Relaxed structures from a DFT study of these cases:
- O in place of one Al atom in the top plane of the Al/Ir-terminated IrAl(110) surface
- O in place of one Al atom 2.2 Å below the Al/Ir-terminated IrAl(110) surface
- O in place of one Al atom 4.4 Å below the Al/Ir-terminated IrAl(110) surface

They can include metastable forms, forms that only their symmetry keeps from distorting, and reference structures, such as a clean host or a free molecule. Many lattices were held, and may come from another functional. Learned potentials proposed many of the starting structures, and made any amorphous part.

A slab (23 Al, 24 Ir and 1 O atoms), relaxed in rev-vdW-DF2 with the first 16 atoms held:
48
Lattice="7.3646 0 0 -2.4549 6.9434 0 0 0 24.1" pbc="T T F"
Al 3.682 0 5.5
Ir 6.137 0.868 5.5
Al 1.227 1.736 5.5
Ir 3.682 2.604 5.5
Al -1.227 3.472 5.5
Ir 1.227 4.34 5.5
Al 3.682 5.207 5.5
Ir -1.227 6.075 5.5
Al 0 0 7.626
Ir 2.455 0.868 7.626
Al 4.91 1.736 7.626
Ir 0 2.604 7.626
Al 2.455 3.472 7.626
Ir 4.91 4.34 7.626
Al 0 5.207 7.626
Ir 2.455 6.075 7.626
Al 3.682 0 9.736
Ir 6.135 0.869 9.745
Al 1.227 1.734 9.737
Al 6.136 3.472 9.736
Al 3.683 5.209 9.737
Ir -1.224 6.073 9.75
Ir 3.679 2.606 9.758
Ir 1.228 4.339 9.758
Ir 2.444 0.85 11.856
Al 4.899 1.744 11.893
Ir -0.008 2.596 11.85
Al 2.454 3.473 11.898
Ir 4.923 4.356 11.855
Al 0.011 5.2 11.914
Ir 2.46 6.086 11.85
Al -2.451 6.941 11.886
Ir 6.146 0.863 13.936
Ir 3.686 2.601 13.909
Al 3.684 0.004 14.04
Al 1.241 1.761 14.008
Al 6.135 3.469 14.04
Ir 1.218 4.347 13.96
Al 3.664 5.187 14.008
Ir -1.235 6.081 13.984
Ir 2.461 0.944 15.992
Ir 0.017 2.569 15.996
Ir 4.842 4.31 15.992
Ir 2.495 6.073 15.995
Al -0.02 5.223 16.172
Al -2.383 6.894 16.208
Al 5.134 1.578 16.359
O 3.744 2.561 16.865

A slab (23 Al, 24 Ir and 1 O atoms), relaxed in rev-vdW-DF2 with the first 16 atoms held:
48
Lattice="7.3646 0 0 -2.4549 6.9434 0 0 0 24.1" pbc="T T F"
Al 3.682 0 5.5
Ir 6.137 0.868 5.5
Al 1.227 1.736 5.5
Ir 3.682 2.604 5.5
Al -1.227 3.472 5.5
Ir 1.227 4.34 5.5
Al 3.682 5.207 5.5
Ir -1.227 6.075 5.5
Al 0 0 7.626
Ir 2.455 0.868 7.626
Al 4.91 1.736 7.626
Ir 0 2.604 7.626
Al 2.455 3.472 7.626
Ir 4.91 4.34 7.626
Al 0 5.207 7.626
Ir 2.455 6.075 7.626
Ir 6.131 0.867 9.746
Al 1.225 1.732 9.729
Al 6.133 3.472 9.738
Al 3.682 5.207 9.736
Ir -1.226 6.069 9.746
Al 1.229 6.94 9.738
Ir 3.68 2.603 9.757
Ir 1.228 4.337 9.757
Ir 2.445 0.86 11.838
Ir -0.003 2.591 11.838
Al 0 0 11.881
Al 4.905 1.741 11.91
Al 2.459 3.476 11.912
Ir 4.912 4.351 11.857
Al 0.007 5.205 11.911
Ir 2.465 6.081 11.857
Al 3.675 0.01 14.005
Ir 6.182 0.861 13.958
Al 1.261 1.782 14.004
Ir 3.708 2.579 13.955
Al -1.215 3.468 14.005
Ir 1.196 4.355 13.955
Al 3.65 5.162 14.046
Ir -1.248 6.116 13.958
Ir 2.468 0.971 16.017
Ir 0.093 2.65 16.017
Ir 4.972 4.341 15.981
Ir 2.435 6.134 15.981
Al 4.941 1.74 16.186
Al -0.006 5.238 16.186
Al 4.784 6.766 16.353
O 0.752 1.063 17.267

A slab (23 Al, 24 Ir and 1 O atoms), relaxed in rev-vdW-DF2 with the first 16 atoms held:
48
Lattice="7.3646 0 0 -2.4549 6.9434 0 0 0 24.1" pbc="T T F"
Al 3.682 0 5.5
Ir 6.137 0.868 5.5
Al 1.227 1.736 5.5
Ir 3.682 2.604 5.5
Al -1.227 3.472 5.5
Ir 1.227 4.34 5.5
Al 3.682 5.207 5.5
Ir -1.227 6.075 5.5
Al 0 0 7.626
Ir 2.455 0.868 7.626
Al 4.91 1.736 7.626
Ir 0 2.604 7.626
Al 2.455 3.472 7.626
Ir 4.91 4.34 7.626
Al 0 5.207 7.626
Ir 2.455 6.075 7.626
Al 3.675 0.005 9.746
Ir 6.132 0.861 9.74
Ir 3.671 2.589 9.738
Al -1.223 3.468 9.739
Ir 1.232 4.346 9.74
Al 3.69 5.202 9.74
Ir -1.218 6.091 9.738
Al 1.218 1.743 9.773
Ir 4.906 4.343 11.774
Ir 2.447 6.082 11.848
Al 7.355 0.011 11.893
Ir 2.466 0.861 11.875
Al 4.953 1.748 11.89
Ir 0.003 2.602 11.862
Al 2.442 3.477 11.893
Al 0.003 5.163 11.89
Ir 3.716 2.581 13.875
Ir -1.194 6.053 13.875
Ir 6.143 0.898 13.976
Al 1.223 1.74 14.033
Ir 1.202 4.325 13.975
Al 3.524 5.321 14.039
Al 3.674 0.007 14.058
O 4.982 4.288 14.435
Ir 2.448 0.873 16.038
Ir -0.028 2.624 16.032
Ir 2.478 6.059 16.119
Al 0.003 0.033 16.299
Al 4.918 1.711 16.256
Al 2.424 3.458 16.301
Al 0.026 5.208 16.254
Ir 4.95 4.311 16.415

A slab (23 Al, 24 Ir and 1 O atoms), relaxed in rev-vdW-DF2 with the first 16 atoms held:
48
Lattice="7.3646 0 0 -2.4549 6.9434 0 0 0 24.1" pbc="T T F"
Al 3.682 0 5.5
Ir 6.137 0.868 5.5
Al 1.227 1.736 5.5
Ir 3.682 2.604 5.5
Al -1.227 3.472 5.5
Ir 1.227 4.34 5.5
Al 3.682 5.207 5.5
Ir -1.227 6.075 5.5
Al 0 0 7.626
Ir 2.455 0.868 7.626
Al 4.91 1.736 7.626
Ir 0 2.604 7.626
Al 2.455 3.472 7.626
Ir 4.91 4.34 7.626
Al 0 5.207 7.626
Ir 2.455 6.075 7.626
Ir 6.141 0.862 9.741
Ir 3.676 2.605 9.741
Ir 1.226 4.352 9.738
Ir -1.215 6.078 9.738
Al 1.223 6.937 9.741
Al 1.234 1.738 9.752
Al 6.136 3.47 9.767
Al 3.682 5.214 9.752
Al 4.892 1.711 11.818
Ir 0.079 2.568 11.831
Ir 4.85 4.402 11.831
Ir 2.49 0.859 11.878
Al 2.428 3.49 11.882
Al -0.027 5.17 11.921
Ir 2.435 6.106 11.878
Al -2.429 6.924 11.882
O 5.427 2.469 13.382
Ir 6.329 0.757 14.013
Ir 3.513 2.748 14.014
Ir 1.148 4.319 13.956
Ir -1.22 5.994 13.956
Al 1.26 1.699 14.055
Al 3.637 5.225 14.055
Al 1.211 6.919 14.052
Ir -0.032 2.587 15.992
Ir 4.905 4.305 15.993
Ir 2.474 0.837 16.075
Ir 2.42 6.082 16.076
Al -0.03 5.166 16.175
Al 4.916 1.745 16.253
Al 2.414 3.477 16.277
Al -2.436 6.907 16.278

A slab (23 Al, 24 Ir and 1 O atoms), relaxed in rev-vdW-DF2 with the first 16 atoms held:
48
Lattice="7.3646 0 0 -2.4549 6.9434 0 0 0 24.1" pbc="T T F"
Al 3.682 0 5.5
Ir 6.137 0.868 5.5
Al 1.227 1.736 5.5
Ir 3.682 2.604 5.5
Al -1.227 3.472 5.5
Ir 1.227 4.34 5.5
Al 3.682 5.207 5.5
Ir -1.227 6.075 5.5
Al 0 0 7.626
Ir 2.455 0.868 7.626
Al 4.91 1.736 7.626
Ir 0 2.604 7.626
Al 2.455 3.472 7.626
Ir 4.91 4.34 7.626
Al 0 5.207 7.626
Ir 2.455 6.075 7.626
Al 3.684 0.001 9.734
Ir 6.134 0.866 9.741
Ir 3.682 2.6 9.741
Al -1.224 3.476 9.748
Ir 1.234 4.349 9.735
Ir -1.22 6.084 9.735
Al 1.217 1.748 9.759
Al 3.698 5.201 9.759
Ir 2.472 0.859 11.838
Ir 0.009 2.611 11.842
Ir 4.914 4.35 11.842
Ir 2.441 6.088 11.838
Al 4.937 1.773 11.913
Al 2.447 3.483 11.891
Al -0.021 5.177 11.909
Al -2.441 6.939 11.89
Ir 6.17 0.883 13.917
Ir 3.687 2.639 13.917
Al 3.697 0.02 13.997
Al 1.235 1.74 13.953
Ir 1.183 4.342 13.963
Al 3.685 5.215 13.953
Ir -1.209 6.033 13.963
Ir -0.089 2.548 15.941
Ir 4.89 4.235 15.94
Ir 2.406 0.924 15.991
Ir 2.526 6.047 15.99
Al 4.859 1.661 16.079
Al 2.45 3.48 16.184
Al 0.134 5.396 16.212
Al -2.444 6.94 16.185
O -0.739 4.16 17.135

A slab (23 Al, 24 Ir and 1 O atoms), relaxed in rev-vdW-DF2 with the first 16 atoms held:
48
Lattice="7.3646 0 0 -2.4549 6.9434 0 0 0 24.1" pbc="T T F"
Al 3.682 0 5.5
Ir 6.137 0.868 5.5
Al 1.227 1.736 5.5
Ir 3.682 2.604 5.5
Al -1.227 3.472 5.5
Ir 1.227 4.34 5.5
Al 3.682 5.207 5.5
Ir -1.227 6.075 5.5
Al 0 0 7.626
Ir 2.455 0.868 7.626
Al 4.91 1.736 7.626
Ir 0 2.604 7.626
Al 2.455 3.472 7.626
Ir 4.91 4.34 7.626
Al 0 5.207 7.626
Ir 2.455 6.075 7.626
Ir 6.152 0.873 9.736
Ir 3.641 2.581 9.685
Al -1.199 3.45 9.709
Ir 1.233 4.35 9.728
Al 3.672 5.264 9.718
Ir -1.214 6.057 9.739
Al 3.674 0.021 9.782
Al 1.229 1.678 9.822
Ir 4.78 4.213 11.611
Al 4.986 1.717 11.888
Ir 0.036 2.65 11.859
Al 2.426 3.521 11.884
Al 0.061 5.301 11.894
Ir 2.524 6.119 11.875
Ir 2.532 0.943 11.957
O -1.428 5.103 13.012
Ir 3.82 2.797 13.946
Ir 6.319 1.043 13.985
Ir 1.399 4.562 14.042
Al 3.902 5.43 13.979
Al 3.904 0.223 14.082
Al 1.363 2.006 14.062
Al -1.053 3.613 14.076
Ir -0.952 6.532 14.346
Ir 0.185 2.85 16.108
Ir 5.078 4.566 16.056
Ir 2.656 6.281 16.084
Ir 2.687 1.176 16.2
Al 5.137 1.948 16.208
Al 2.645 3.72 16.275
Al 0.164 0.259 16.411
Al 0.192 5.442 16.385

A slab (23 Al, 24 Ir and 1 O atoms), relaxed in rev-vdW-DF2 with the first 16 atoms held:
48
Lattice="7.3646 0 0 -2.4549 6.9434 0 0 0 24.1" pbc="T T F"
Al 3.682 0 5.5
Ir 6.137 0.868 5.5
Al 1.227 1.736 5.5
Ir 3.682 2.604 5.5
Al -1.227 3.472 5.5
Ir 1.227 4.34 5.5
Al 3.682 5.207 5.5
Ir -1.227 6.075 5.5
Al 0 0 7.626
Ir 2.455 0.868 7.626
Al 4.91 1.736 7.626
Ir 0 2.604 7.626
Al 2.455 3.472 7.626
Ir 4.91 4.34 7.626
Al 0 5.207 7.626
Ir 2.455 6.075 7.626
Ir 6.129 0.882 9.728
Ir 3.664 2.621 9.716
Al 6.127 3.487 9.737
Ir 1.249 4.328 9.716
Ir -1.211 6.073 9.728
Al 1.246 6.939 9.737
Al 1.199 1.695 9.755
Al 3.715 5.254 9.789
Ir 2.502 0.824 11.796
Al 4.868 1.745 11.816
Ir -0.057 2.634 11.796
Al 0.022 5.172 11.816
Al 2.452 3.469 11.877
Ir 4.903 4.355 11.86
Ir 2.471 6.074 11.86
O 0.492 0.697 13.024
Ir 5.973 0.97 13.905
Ir 3.65 2.612 13.948
Ir 1.246 4.312 13.949
Ir -1.078 5.955 13.905
Al 3.694 0.005 14.034
Al -1.228 3.485 14.034
Al 3.699 5.231 13.986
Al 1.297 1.835 14.161
Ir 4.877 4.329 16.028
Ir 2.455 6.041 16.028
Ir 2.435 0.821 16.063
Ir -0.039 2.571 16.062
Al 4.885 1.712 16.222
Al -0.016 5.177 16.222
Al 2.447 3.461 16.279
Al 4.893 6.922 16.302
